Relaxed structures from a DFT study of a free-standing 0.84 nm thick (10-10) film of MoP (P-6m2); 6 atomic layers, unlike faces with the top one P-terminated, with 9.7 F atoms/nm² adsorbed in an ordered layer on the top face

They can include metastable forms, forms that only their symmetry keeps from distorting, and reference structures, such as a clean host or a free molecule. Many lattices were held, and may come from another functional.

A film (1 F, 3 Mo and 3 P atoms), relaxed in PBEsol:
7
Lattice="3.1801 0 0 0 3.2359 0 0 0 21.5" pbc="T T F"
Mo 0.001 0.194 7.59
P 1.592 1.812 8.22
Mo 0.003 1.813 10.11
P 1.593 0.195 11.05
Mo 0.005 0.198 12.871
P 1.597 1.82 13.876
F 0.011 0.22 14.977

A film (1 F, 3 Mo and 3 P atoms), relaxed in PBEsol:
7
Lattice="3.1801 0 0 0 3.2359 0 0 0 21.5" pbc="T T F"
Mo 3.071 0.007 7.653
P 1.481 1.625 8.29
Mo 3.071 1.625 10.178
P 1.481 0.007 11.106
Mo 3.071 0.007 12.954
P 1.481 1.625 13.962
F 1.481 1.625 15.567

A film (1 F, 3 Mo and 3 P atoms), relaxed in r2SCAN:
7
Lattice="3.1801 0 0 0 3.2359 0 0 0 21.5" pbc="T T F"
Mo 3.071 0.007 7.612
P 1.481 1.625 8.249
Mo 3.071 1.625 10.157
P 1.481 0.007 11.109
Mo 3.071 0.007 12.977
P 1.481 1.625 14.005
F 1.481 1.625 15.6
